Relaxed structures from a DFT study of the reaction Si-C + NH3 → Si-NH2 + H-C of one molecule with one Si-C bond in amorphous SiOCN with 11% H (modelled as Si40O40N18C10H14)

They can include metastable forms, forms that only their symmetry keeps from distorting, and reference structures, such as a clean host or a free molecule. Many lattices were held, and may come from another functional. Learned potentials proposed many of the starting structures, and made any amorphous part.

A cell of the film after the reaction (10 C, 17 H, 19 N, 40 O and 40 Si atoms), relaxed in r2SCAN+rVV10:
126
Lattice="11.2097 -0.1051 0.1623 -0.1026 11.5566 -0.0833 0.1609 -0.0828 11.475" pbc="T T T"
O 4.024 5.815 0.046
C 6.251 0.627 0.237
Si 4.397 4.223 0.216
Si 5.143 6.956 0.154
O 0.039 1.237 0.343
C 2.73 3.434 0.438
O 10.326 9.06 0.396
Si 3.497 9.222 0.382
Si 0.591 9.843 0.394
N 1.872 8.71 0.525
H 2.149 4.359 0.57
Si 8.222 7.192 0.555
C 6.718 6.123 0.693
Si 7.986 0.282 0.884
Si 4.478 0.495 0.855
H 0.152 3.773 0.991
O 4.497 8.127 1.056
O 3.906 10.561 1.216
O 8.836 1.642 1.27
H 2.607 2.839 1.338
H 1.715 8.111 1.338
Si 10.411 1.667 1.763
N 5.054 4.166 1.874
N 11.175 3.17 2.02
O 8.825 7.235 2.028
O 0.564 10.402 1.956
O 4.327 1.551 2.127
O 7.861 10.908 2.145
Si 6.242 5.327 2.263
N 7.704 4.644 2.844
Si 4.689 2.918 3.015
O 10.205 5.306 3.093
Si 8.789 5.985 3.051
N 10.572 0.743 3.187
Si 11.182 4.079 3.427
O 5.878 6.486 3.388
H 2.701 4.018 3.458
O 6.938 8.929 3.549
Si 10.952 10.705 3.455
Si 7.975 10.172 3.58
O 1.122 5.163 3.842
O 8.515 2.097 3.913
O 6.061 2.737 3.888
H 0.867 8.039 3.949
N 9.619 9.633 3.856
Si 7.539 3.383 3.998
C 3.327 3.49 4.177
Si 6.743 7.52 4.324
Si 9.96 1.65 4.48
H 2.737 2.613 4.492
O 10.847 3.01 4.619
C 8.49 6.886 4.563
O 0.64 10.938 4.706
C 0.338 7.756 4.871
Si 9.737 8.241 4.925
O 7.503 11.068 4.879
Si 0.662 5.949 5.235
N 7.972 4.071 5.496
O 5.918 7.804 5.687
H 0.779 8.383 5.661
Si 3.265 4.545 5.778
Si 8.766 5.58 5.77
O 4.215 5.889 5.849
N 9.875 0.65 5.863
Si 0.146 0 6.198
N 10.432 5.287 6.184
O 1.862 5.365 6.17
Si 8.273 0.214 6.273
O 9.185 8.678 6.411
O 7.474 1.597 6.609
Si 4.862 7.128 6.705
O 0.9 1.272 6.859
Si 7.838 3.154 6.932
O 3.479 3.369 6.906
O 7.988 6.151 7.043
O 0.085 10.417 7.276
O 4.098 8.365 7.451
O 8.282 10.82 7.502
H 3.367 11.318 7.507
Si 10.562 4.494 7.704
H 1.575 7.623 7.793
Si 8.639 9.249 7.819
N 9.259 3.393 7.891
O 0.639 3.675 7.922
N 6.624 3.887 7.908
O 5.512 6.317 7.936
Si 6.924 5.564 8.093
Si 0.685 2.084 8.27
O 7.197 8.724 8.429
N 3.198 10.866 8.399
Si 3.432 2.917 8.478
C 1.661 8.312 8.639
Si 3.306 9.17 8.663
Si 0.326 9.575 8.704
O 4.825 2.102 8.827
O 10.604 5.706 8.821
N 2.197 1.822 9.04
H 3.887 5.168 8.967
Si 6.195 2.862 9.218
C 9.829 8.693 9.16
O 7.562 1.923 9.376
Si 9.066 2.619 9.448
N 3.383 4.379 9.368
N 10.498 1.575 9.459
C 7.771 6.164 9.548
Si 9.564 6.715 9.548
H 1.536 7.719 9.558
H 2.472 4.701 9.678
Si 2.606 0.263 9.766
Si 7.044 7.839 9.781
O 5.52 7.588 10.189
O 3.797 9.336 10.24
C 0.848 10.79 10.152
N 5.976 3.818 10.626
H 6.405 0.086 10.709
Si 10.753 0.344 10.671
N 8.812 3.76 10.742
Si 7.394 4.832 10.837
Si 9.305 9.41 10.809
H 9.644 4.266 11.049
N 9.131 11.109 11.01
O 3.585 0.646 11.051
H 2.453 2.793 11.096
O 9.709 6.514 11.19
N 7.88 8.53 11.187
H 6.503 1.623 11.504

A cell of the film with the gas or its products, at a minimum along the reaction's path (10 C, 17 H, 19 N, 40 O and 40 Si atoms), relaxed in r2SCAN+rVV10:
126
Lattice="11.2097 -0.1051 0.1623 -0.1026 11.5566 -0.0833 0.1609 -0.0828 11.475" pbc="T T T"
H 6.264 1.838 0.139
Si 4.377 4.401 0.123
Si 5.157 7.102 0.185
C 6.116 0.761 0.31
O 10.321 9.025 0.442
O 11.161 1.111 0.518
Si 0.556 9.87 0.492
Si 8.24 7.19 0.594
Si 3.531 9.343 0.628
C 6.677 6.177 0.743
N 1.913 8.842 0.815
Si 7.869 0.288 0.884
Si 4.328 0.627 0.95
H 0.218 3.687 1.005
O 4.565 8.217 1.196
O 8.743 1.635 1.273
O 3.916 10.696 1.448
H 1.757 8.41 1.727
Si 10.316 1.637 1.767
N 4.769 4.296 1.875
N 11.133 3.121 2.023
O 4.016 1.753 2.141
O 8.874 7.169 2.059
O 0.421 10.412 2.061
O 7.675 10.91 2.145
Si 6.073 5.38 2.284
N 7.529 4.646 2.839
Si 4.418 3.069 3.085
Si 8.663 5.934 3.081
N 10.397 0.728 3.212
O 10.044 5.18 3.259
H 0.089 7.365 3.316
Si 11.096 3.982 3.45
O 5.692 6.479 3.461
Si 10.767 10.704 3.526
O 6.763 8.913 3.572
Si 7.777 10.18 3.582
O 5.858 2.826 3.84
O 8.309 2.084 3.906
O 1.098 4.972 3.873
N 9.414 9.64 3.855
Si 7.362 3.392 4.001
Si 6.566 7.52 4.382
C 0.108 7.581 4.396
Si 9.754 1.636 4.484
H 2.313 3.006 4.541
H 0.894 8.334 4.504
O 10.685 2.951 4.636
C 8.309 6.869 4.574
C 3.346 3.334 4.723
Si 9.576 8.21 4.84
O 0.406 10.881 4.826
O 7.306 11.08 4.88
Si 0.527 5.892 5.145
H 3.786 2.494 5.292
N 7.835 4.052 5.505
Si 8.644 5.557 5.775
O 5.781 7.847 5.769
N 9.676 0.672 5.878
O 4.07 5.985 6.052
Si 3.121 4.66 6.162
N 10.32 5.274 6.161
O 1.691 5.524 6.229
Si 8.095 0.2 6.283
O 9.293 8.631 6.417
H 1.467 9.322 6.354
Si 11.148 -0.033 6.453
H 0.056 8.499 6.469
O 7.306 1.584 6.66
O 0.748 1.393 6.767
Si 4.79 7.189 6.877
N 0.946 8.664 6.936
Si 7.726 3.141 6.954
H 1.469 7.789 6.984
O 7.914 6.137 7.069
O 8.167 10.75 7.454
O 3.262 3.87 7.62
Si 10.476 4.488 7.697
O 3.986 8.373 7.662
O 11.031 10.595 7.7
H 3.47 11.16 7.733
Si 8.677 9.229 7.817
N 9.163 3.39 7.894
N 6.532 3.896 7.934
O 0.542 3.677 7.958
O 5.495 6.37 8.058
Si 6.874 5.564 8.15
Si 0.586 2.072 8.257
O 7.235 8.686 8.418
N 3.004 10.735 8.528
Si 0.408 9.435 8.702
O 10.548 5.712 8.79
H 1.659 7.22 8.781
N 2.055 1.701 9.036
O 4.738 2.132 8.986
Si 3.278 2.922 8.984
Si 3.283 9.094 8.997
C 9.851 8.643 9.167
Si 6.133 2.899 9.269
C 1.716 8.173 9.318
O 7.486 1.948 9.425
N 10.41 1.569 9.47
Si 9.001 2.625 9.469
C 7.756 6.171 9.584
Si 9.551 6.715 9.57
Si 7.071 7.858 9.799
Si 2.437 0.202 9.856
O 5.541 7.755 10.236
C 0.764 10.749 10.228
H 1.639 7.942 10.379
O 3.868 9.484 10.503
N 5.971 3.919 10.645
Si 10.675 0.321 10.671
C 3.061 3.645 10.721
H 2.363 4.493 10.71
H 6.199 0.258 10.768
N 8.786 3.773 10.769
Si 9.333 9.396 10.823
Si 7.401 4.882 10.878
N 9.053 11.086 11.036
O 3.411 0.659 11.149
H 9.638 4.251 11.064
H 2.563 2.816 11.23
O 9.701 6.479 11.212
N 7.915 8.516 11.211
O 4.181 5.908 11.429

A cell of the film with the gas or its products, at a minimum along the reaction's path (10 C, 17 H, 19 N, 40 O and 40 Si atoms), relaxed in r2SCAN+rVV10:
126
Lattice="11.2097 -0.1051 0.1623 -0.1026 11.5566 -0.0833 0.1609 -0.0828 11.475" pbc="T T T"
O 3.889 5.944 0.06
H 6.134 1.814 0.229
Si 4.3 4.367 0.215
Si 5.01 7.073 0.248
C 6.038 0.733 0.427
O 10.14 9.066 0.508
Si 0.409 9.837 0.497
O 11.104 1.146 0.558
Si 8.075 7.229 0.644
Si 3.32 9.281 0.566
N 1.706 8.721 0.675
C 6.555 6.176 0.788
Si 7.815 0.341 1.007
Si 4.228 0.577 1.021
H 0.263 3.692 1.073
O 4.353 8.195 1.215
O 8.715 1.688 1.361
O 3.706 10.629 1.414
H 1.523 8.113 1.474
Si 10.305 1.683 1.834
N 4.732 4.263 1.962
N 11.195 3.128 2.1
O 8.708 7.227 2.105
O 0.393 10.423 2.05
O 3.965 1.695 2.232
Si 6.045 5.362 2.346
O 7.691 10.947 2.257
N 7.522 4.65 2.894
O 10.096 5.265 3.097
Si 8.673 5.952 3.099
Si 4.38 3.024 3.164
N 10.389 0.75 3.26
Si 11.087 4.061 3.491
O 5.71 6.499 3.508
Si 10.778 10.721 3.545
O 6.804 8.909 3.622
Si 7.813 10.176 3.674
O 5.833 2.817 3.908
N 9.458 9.635 3.945
O 8.277 2.072 3.99
O 1.033 5.086 3.991
H 0.706 8.038 4.031
Si 7.338 3.392 4.059
Si 6.653 7.501 4.425
H 3.663 7.594 4.378
Si 9.744 1.655 4.538
H 2.232 2.986 4.535
C 8.385 6.849 4.619
O 10.621 3.018 4.656
C 3.271 3.254 4.769
O 0.473 10.944 4.793
C 0.182 7.732 4.948
Si 9.583 8.23 5.002
O 7.318 11.053 4.981
H 3.783 9.072 5.115
H 3.645 2.366 5.315
Si 0.521 5.918 5.343
N 3.501 8.1 5.253
H 2.498 8.096 5.44
N 7.793 4.065 5.559
Si 8.62 5.554 5.845
O 5.941 7.788 5.831
H 0.575 8.368 5.757
N 9.692 0.657 5.922
O 4.171 5.79 6.036
Si 3.122 4.578 6.224
N 10.285 5.252 6.256
O 1.722 5.484 6.346
Si 11.182 -0.08 6.44
Si 8.099 0.229 6.358
O 9.048 8.672 6.491
O 7.287 1.605 6.701
Si 4.653 7.261 6.709
O 0.709 1.323 6.904
Si 7.646 3.173 7.014
O 7.872 6.12 7.13
O 11.156 10.345 7.532
O 8.156 10.841 7.582
O 3.199 3.806 7.695
O 4.076 8.497 7.681
H 3.262 11.387 7.714
Si 10.382 4.498 7.8
H 1.505 7.65 7.891
Si 8.505 9.269 7.895
N 9.075 3.398 7.966
O 0.446 3.679 8.048
N 6.431 3.921 7.979
O 5.373 6.469 7.99
Si 6.712 5.627 8.141
Si 0.495 2.078 8.349
O 7.063 8.782 8.51
N 3.034 10.895 8.569
C 1.549 8.338 8.744
Si 3.194 9.212 8.838
Si 0.185 9.579 8.794
O 10.421 5.738 8.88
O 4.653 2.119 9.071
Si 3.196 2.912 9.081
N 1.942 1.729 9.159
C 9.684 8.718 9.247
Si 6.035 2.917 9.314
N 10.297 1.561 9.525
O 7.382 1.96 9.483
Si 8.892 2.637 9.529
C 7.596 6.216 9.608
Si 9.392 6.75 9.613
H 1.395 7.719 9.642
Si 6.886 7.889 9.845
Si 2.371 0.227 9.921
O 5.369 7.732 10.303
C 0.65 10.764 10.267
O 3.61 9.421 10.437
N 5.873 3.925 10.697
Si 10.564 0.35 10.75
C 2.981 3.609 10.829
N 8.679 3.807 10.811
H 2.278 4.453 10.832
H 6.168 0.212 10.889
Si 7.286 4.912 10.901
Si 9.14 9.439 10.902
H 9.53 4.282 11.114
N 8.943 11.136 11.124
O 3.327 0.67 11.219
H 2.489 2.77 11.322
O 9.537 6.531 11.255
N 7.726 8.556 11.273

A cell of the film after the reaction (10 C, 17 H, 19 N, 40 O and 40 Si atoms), relaxed in r2SCAN+rVV10:
126
Lattice="11.2097 -0.1051 0.1623 -0.1026 11.5566 -0.0833 0.1609 -0.0828 11.475" pbc="T T T"
H 6.197 1.875 0.133
Si 4.364 4.37 0.104
Si 5.1 7.094 0.184
C 6.076 0.794 0.308
O 10.225 9.06 0.387
Si 0.485 9.859 0.404
O 11.174 1.091 0.458
Si 8.162 7.24 0.55
Si 3.485 9.371 0.579
C 6.638 6.186 0.696
N 1.856 8.845 0.655
Si 7.849 0.355 0.874
Si 4.274 0.63 0.93
H 0.304 3.696 0.929
O 8.765 1.695 1.208
O 4.489 8.224 1.164
O 3.844 10.707 1.44
H 1.687 8.274 1.486
Si 10.347 1.68 1.698
N 4.782 4.274 1.844
N 11.204 3.146 1.951
O 8.774 7.258 2.017
O 0.389 10.435 1.965
O 3.974 1.762 2.119
O 7.696 10.956 2.12
Si 6.08 5.376 2.243
N 7.551 4.672 2.798
O 10.112 5.296 3.004
Si 8.687 5.983 3.013
N 10.385 0.772 3.14
Si 4.391 3.078 3.065
Si 11.094 4.071 3.349
O 5.711 6.491 3.404
H 0.371 7.683 3.494
O 6.788 8.926 3.517
Si 7.794 10.197 3.548
Si 10.764 10.744 3.452
O 8.232 2.086 3.821
O 5.826 2.878 3.837
N 9.435 9.669 3.838
O 1.061 5.045 3.868
Si 7.34 3.424 3.959
Si 6.606 7.524 4.316
Si 9.695 1.694 4.379
O 10.576 3.048 4.501
H 2.262 3.058 4.481
C 8.354 6.881 4.528
C 0.156 7.687 4.574
C 3.302 3.346 4.68
O 0.413 10.999 4.736
O 7.287 11.095 4.834
Si 9.593 8.252 4.874
H 0.823 8.429 5.022
H 3.707 2.483 5.242
Si 0.522 5.942 5.174
N 7.834 4.069 5.459
Si 8.639 5.577 5.738
O 5.82 7.824 5.7
N 9.626 0.756 5.789
O 4.034 6.007 5.988
Si 3.105 4.665 6.13
N 10.303 5.28 6.138
Si 8.056 0.249 6.225
O 1.665 5.486 6.244
Si 11.116 0.096 6.317
O 9.103 8.69 6.383
O 7.264 1.626 6.608
O 0.705 1.506 6.697
Si 4.79 7.213 6.789
Si 7.711 3.17 6.911
O 7.877 6.151 7.018
H 1.744 8.885 6.952
O 8.086 10.829 7.426
O 4.083 8.473 7.542
N 0.908 8.614 7.456
O 3.261 3.855 7.582
O 10.903 10.762 7.579
H 3.169 10.987 7.588
Si 10.455 4.525 7.684
H 0.924 7.625 7.669
Si 8.511 9.281 7.767
N 9.146 3.416 7.861
N 6.514 3.912 7.896
O 0.513 3.728 8.017
O 5.444 6.375 7.993
Si 6.83 5.585 8.095
Si 0.564 2.108 8.227
O 7.083 8.751 8.398
Si 0.103 9.686 8.507
N 2.977 10.64 8.522
H 2.355 6.789 8.617
O 10.497 5.789 8.747
Si 3.271 2.897 8.937
N 2.044 1.665 8.965
O 4.734 2.118 8.95
Si 3.399 9.018 8.979
C 9.704 8.737 9.132
Si 6.116 2.908 9.225
N 10.386 1.594 9.438
O 7.473 1.966 9.396
Si 8.979 2.656 9.433
C 7.693 6.218 9.53
Si 9.473 6.776 9.515
C 2.431 7.482 9.461
Si 2.419 0.163 9.798
Si 6.967 7.886 9.762
H 1.433 7.648 9.868
C 0.694 10.719 10.119
H 2.972 6.96 10.246
O 5.44 7.709 10.204
O 3.91 9.581 10.48
Si 10.623 0.339 10.627
N 5.946 3.934 10.596
C 3.05 3.617 10.678
N 8.76 3.824 10.717
H 2.356 4.469 10.664
H 6.183 0.288 10.766
Si 7.364 4.915 10.822
Si 9.212 9.447 10.799
H 9.609 4.299 11.024
N 8.992 11.139 11.004
O 3.353 0.644 11.116
H 2.542 2.792 11.184
O 9.63 6.556 11.157
N 7.797 8.561 11.177
O 4.142 5.873 11.486

A cell of the film with the gas or its products, at a minimum along the reaction's path (10 C, 17 H, 19 N, 40 O and 40 Si atoms), relaxed in r2SCAN+rVV10:
126
Lattice="11.2097 -0.1051 0.1623 -0.1026 11.5566 -0.0833 0.1609 -0.0828 11.475" pbc="T T T"
O 4.035 5.963 0.082
H 6.198 1.858 0.236
Si 4.427 4.378 0.217
Si 5.131 7.124 0.294
C 6.12 0.774 0.422
O -0.005 1.296 0.431
Si 0.472 9.886 0.537
O 10.187 9.151 0.55
Si 3.34 9.276 0.565
Si 8.187 7.3 0.672
C 6.673 6.226 0.811
N 1.726 8.723 0.774
Si 7.898 0.406 1.006
Si 4.308 0.594 0.999
H 0.344 3.753 1.077
O 4.412 8.226 1.223
O 8.795 1.754 1.36
O 3.764 10.645 1.362
H 1.561 8.277 1.679
Si 10.381 1.747 1.845
N 0.041 3.31 1.94
N 4.843 4.28 1.955
O 8.8 7.304 2.139
O 0.457 10.491 2.089
O 4.054 1.722 2.221
O 7.769 11.001 2.248
Si 6.141 5.396 2.354
N 7.619 4.707 2.914
O 10.189 5.367 3.13
Si 8.75 6.026 3.13
Si 4.459 3.057 3.16
N 10.448 0.823 3.277
Si 11.152 4.132 3.497
O 5.783 6.527 3.5
O 6.863 8.963 3.618
Si 10.832 10.794 3.581
Si 7.866 10.236 3.671
H 0.586 7.853 3.764
O 5.894 2.902 3.945
O 8.301 2.124 3.966
O 1.122 5.106 4.015
N 9.508 9.708 3.967
Si 7.405 3.461 4.08
Si 6.685 7.557 4.409
Si 9.766 1.738 4.525
H 2.306 3.05 4.556
O 10.633 3.103 4.647
C 8.432 6.921 4.648
C 3.349 3.32 4.769
C 0.247 7.758 4.807
O 0.48 11.039 4.861
Si 9.662 8.295 5.009
O 7.35 11.126 4.958
H 3.731 2.444 5.328
Si 0.605 5.988 5.336
H 0.854 8.473 5.374
N 7.897 4.118 5.578
O 5.903 7.839 5.788
N 9.688 0.783 5.923
Si 8.71 5.62 5.862
O 4.165 5.949 6.041
Si 3.187 4.649 6.216
Si 8.111 0.29 6.348
N 10.375 5.328 6.281
O 1.771 5.515 6.377
Si 11.172 0.105 6.456
O 9.175 8.723 6.523
O 7.324 1.673 6.722
O 0.746 1.518 6.844
Si 4.844 7.213 6.831
Si 7.77 3.216 7.028
H 1.598 9.068 7.047
O 7.947 6.193 7.142
O 4.073 8.45 7.509
O 8.137 10.874 7.551
O 3.331 3.877 7.691
O 10.955 10.705 7.67
H 3.296 11.188 7.675
Si 10.505 4.571 7.825
Si 8.566 9.331 7.897
N 9.202 3.457 7.982
N 6.574 3.959 8.014
H 1.073 7.654 7.96
O 0.57 3.776 8.141
O 5.495 6.424 8.084
C 1.425 8.682 8.059
Si 6.885 5.635 8.207
Si 0.62 2.152 8.358
O 7.132 8.791 8.506
N 3.153 10.759 8.585
H 2.458 6.454 8.658
Si 0.16 9.761 8.747
Si 3.122 8.975 8.789
O 10.537 5.827 8.899
Si 3.333 2.912 9.048
N 2.095 1.707 9.083
O 4.801 2.151 9.054
Si 6.177 2.942 9.335
C 9.735 8.799 9.277
N 2.955 6.987 9.374
O 7.531 2.002 9.513
H 3.842 6.522 9.548
N 10.439 1.642 9.561
Si 9.032 2.698 9.554
Si 9.511 6.836 9.645
C 7.728 6.274 9.651
Si 2.51 0.178 9.867
Si 6.995 7.944 9.876
H 2.411 6.929 10.239
O 5.476 7.784 10.338
C 0.737 10.799 10.283
O 3.49 9.306 10.424
N 6.007 3.963 10.709
Si 10.678 0.411 10.772
C 3.116 3.617 10.802
N 8.812 3.873 10.832
H 2.391 4.442 10.819
H 6.261 0.261 10.881
Si 7.413 4.96 10.935
Si 9.21 9.521 10.926
H 9.661 4.351 11.134
N 9.03 11.218 11.123
O 3.442 0.687 11.171
H 2.635 2.767 11.29
O 9.66 6.618 11.287
N 7.807 8.62 11.303

A cell of the film with the gas or its products, at a minimum along the reaction's path (10 C, 17 H, 19 N, 40 O and 40 Si atoms), relaxed in r2SCAN+rVV10:
126
Lattice="11.2097 -0.1051 0.1623 -0.1026 11.5566 -0.0833 0.1609 -0.0828 11.475" pbc="T T T"
H 6.282 1.898 0.142
Si 4.46 4.407 0.115
Si 5.143 7.122 0.145
C 6.176 0.817 0.326
O 0.019 1.329 0.328
N 0.745 5.729 0.289
O 10.288 9.129 0.412
Si 0.547 9.927 0.415
H 1.69 6.035 0.524
Si 3.469 9.349 0.459
Si 8.205 7.301 0.577
N 1.851 8.824 0.63
C 6.691 6.241 0.707
H 0.099 6.429 0.652
Si 7.943 0.414 0.919
Si 4.375 0.646 0.92
H 0.247 3.967 1.067
O 4.486 8.246 1.098
O 8.828 1.761 1.275
O 3.892 10.687 1.296
H 1.706 8.364 1.532
Si 10.419 1.783 1.756
N 0.026 3.352 1.874
N 4.868 4.321 1.862
O 8.88 7.265 2.022
O 0.502 10.5 1.966
O 4.096 1.761 2.135
O 7.798 11.019 2.167
Si 6.163 5.429 2.261
N 7.637 4.721 2.814
Si 4.513 3.092 3.071
Si 8.764 6.029 3.06
N 10.51 0.831 3.177
O 10.174 5.334 3.208
O 5.808 6.556 3.416
Si 11.197 4.114 3.464
O 6.889 8.992 3.535
Si 10.884 10.798 3.459
Si 7.912 10.251 3.586
O 5.966 2.874 3.814
O 8.42 2.158 3.918
O 1.165 5.144 3.919
H 0.788 8.052 3.873
N 9.557 9.711 3.852
Si 7.465 3.463 3.979
Si 6.69 7.594 4.337
Si 9.881 1.721 4.47
H 2.384 3.075 4.48
O 10.781 3.061 4.645
C 8.435 6.957 4.557
C 3.422 3.368 4.694
O 0.579 11.009 4.705
C 0.29 7.803 4.821
Si 9.691 8.31 4.912
O 7.428 11.126 4.897
Si 0.623 6.006 5.245
H 3.819 2.504 5.261
N 7.912 4.144 5.48
H 0.771 8.449 5.572
O 5.88 7.894 5.706
N 9.809 0.711 5.846
Si 8.723 5.646 5.763
O 4.126 6.037 5.968
Si 3.2 4.696 6.146
Si 0.093 0.089 6.191
N 10.384 5.353 6.182
Si 8.216 0.288 6.275
O 1.762 5.507 6.296
O 9.176 8.753 6.411
O 7.423 1.674 6.617
O 0.834 1.389 6.808
Si 4.849 7.253 6.777
Si 7.802 3.233 6.926
O 7.954 6.217 7.04
O 0.067 10.525 7.294
O 4.105 8.493 7.519
O 8.254 10.905 7.506
O 3.365 3.908 7.607
H 3.262 11.385 7.558
Si 10.531 4.576 7.71
H 1.566 7.692 7.821
Si 8.623 9.338 7.811
N 9.223 3.475 7.884
N 6.593 3.965 7.905
O 0.588 3.747 7.971
O 5.511 6.435 7.988
Si 6.896 5.643 8.104
Si 0.643 2.144 8.256
O 7.183 8.818 8.416
N 3.168 10.93 8.458
C 1.633 8.387 8.664
Si 3.277 9.248 8.724
Si 0.296 9.655 8.711
O 10.576 5.808 8.813
N 2.107 1.782 9.034
O 4.825 2.166 8.95
Si 3.369 2.962 8.968
Si 6.202 2.957 9.235
C 9.8 8.791 9.166
N 10.453 1.628 9.441
O 7.554 2.014 9.405
Si 9.057 2.705 9.448
C 7.757 6.275 9.542
Si 9.537 6.826 9.529
H 1.485 7.796 9.582
Si 2.515 0.281 9.811
Si 7.039 7.951 9.776
O 5.514 7.783 10.201
C 0.785 10.838 10.18
O 3.721 9.437 10.315
N 6.045 3.977 10.612
Si 10.706 0.428 10.678
C 3.178 3.607 10.725
N 8.849 3.871 10.737
H 0.83 5.745 10.75
H 6.306 0.304 10.784
H 2.428 4.397 10.755
Si 7.455 4.966 10.837
Si 9.275 9.512 10.825
N 9.082 11.207 11.044
O 3.475 0.702 11.108
H 9.707 4.308 11.077
H 2.716 2.751 11.214
O 9.662 6.623 11.172
N 7.859 8.63 11.203
O 4.191 5.9 11.415

A cell of the film after the reaction (10 C, 17 H, 19 N, 40 O and 40 Si atoms), relaxed in r2SCAN+rVV10:
126
Lattice="11.2097 -0.1051 0.1623 -0.1026 11.5566 -0.0833 0.1609 -0.0828 11.475" pbc="T T T"
O 4.034 5.991 0.079
Si 4.423 4.405 0.226
H 6.279 1.88 0.275
Si 5.165 7.111 0.292
C 6.153 0.799 0.449
O 0.043 1.179 0.443
O 10.327 9.055 0.528
Si 0.581 9.862 0.554
Si 8.238 7.234 0.689
C 6.699 6.198 0.828
N 1.963 8.85 0.836
Si 3.593 9.399 0.768
Si 7.925 0.345 1.003
Si 4.358 0.65 1.09
H 0.373 3.681 1.067
O 8.84 1.683 1.343
O 4.588 8.228 1.312
O 3.935 10.733 1.632
H 1.793 8.339 1.706
Si 10.418 1.664 1.838
N 0.06 3.236 1.926
N 4.827 4.312 1.975
O 0.476 10.425 2.12
O 8.854 7.243 2.157
O 4.047 1.787 2.263
O 7.756 10.95 2.251
Si 6.134 5.397 2.378
N 7.6 4.677 2.929
Si 4.46 3.105 3.199
O 10.153 5.255 3.172
Si 8.743 5.972 3.153
N 10.454 0.759 3.282
Si 11.162 4.046 3.489
H 0.242 7.481 3.491
O 5.767 6.499 3.553
Si 10.833 10.733 3.597
O 6.848 8.927 3.662
Si 7.855 10.198 3.681
O 8.315 2.093 3.958
O 5.899 2.883 3.956
O 1.138 5.022 3.983
N 9.494 9.665 3.961
Si 7.412 3.426 4.091
Si 9.772 1.682 4.525
Si 6.664 7.528 4.466
H 2.351 3.07 4.635
C 0.199 7.636 4.582
O 10.667 3.025 4.653
C 8.412 6.877 4.666
C 3.392 3.364 4.823
H 0.968 8.384 4.801
O 0.467 10.967 4.89
Si 9.655 8.243 4.98
O 7.357 11.1 4.967
Si 0.597 5.926 5.286
H 3.809 2.502 5.378
N 7.906 4.068 5.596
N 9.7 0.744 5.935
Si 8.713 5.574 5.875
O 5.891 7.833 5.857
O 4.098 6.031 6.153
Si 3.186 4.676 6.27
N 10.38 5.284 6.272
Si 8.129 0.242 6.364
O 1.735 5.468 6.356
Si 11.181 0.067 6.479
O 9.222 8.681 6.512
H 0.308 8.659 6.642
O 7.339 1.62 6.748
O 0.784 1.472 6.85
Si 7.788 3.165 7.048
Si 4.873 7.219 6.959
H 2.005 8.848 7.023
O 7.963 6.148 7.162
C 1.042 8.547 7.433
O 8.169 10.812 7.555
O 3.337 3.869 7.724
H 1.062 7.501 7.718
O 4.186 8.468 7.745
O 10.962 10.731 7.742
H 3.24 11.017 7.743
Si 10.534 4.517 7.816
Si 8.629 9.275 7.904
N 9.225 3.407 7.996
N 6.596 3.909 8.037
O 0.594 3.715 8.134
O 5.531 6.363 8.145
Si 6.92 5.58 8.242
Si 0.643 2.099 8.368
O 7.198 8.737 8.525
Si 0.253 9.655 8.685
N 3.151 10.691 8.699
O 10.576 5.758 8.902
N 2.124 1.672 9.114
O 4.805 2.128 9.095
Si 3.344 2.908 9.077
H 2.379 7.01 9.073
Si 3.562 9.08 9.167
C 9.812 8.723 9.277
Si 6.192 2.911 9.368
O 7.546 1.966 9.539
N 10.466 1.594 9.584
Si 9.055 2.654 9.573
N 2.499 7.837 9.642
C 7.781 6.216 9.676
Si 9.569 6.766 9.663
Si 7.069 7.89 9.898
Si 2.521 0.182 9.956
O 5.533 7.758 10.33
C 0.801 10.723 10.27
H 2.336 7.661 10.628
N 6.015 3.942 10.736
O 4.021 9.639 10.679
Si 10.709 0.332 10.765
C 3.114 3.631 10.815
H 2.406 4.47 10.802
H 6.241 0.296 10.906
N 8.832 3.819 10.859
Si 9.311 9.436 10.937
Si 7.438 4.915 10.966
N 9.08 11.128 11.14
H 9.68 4.298 11.163
O 3.429 0.665 11.288
H 2.624 2.798 11.325
O 9.712 6.544 11.308
N 7.892 8.56 11.319
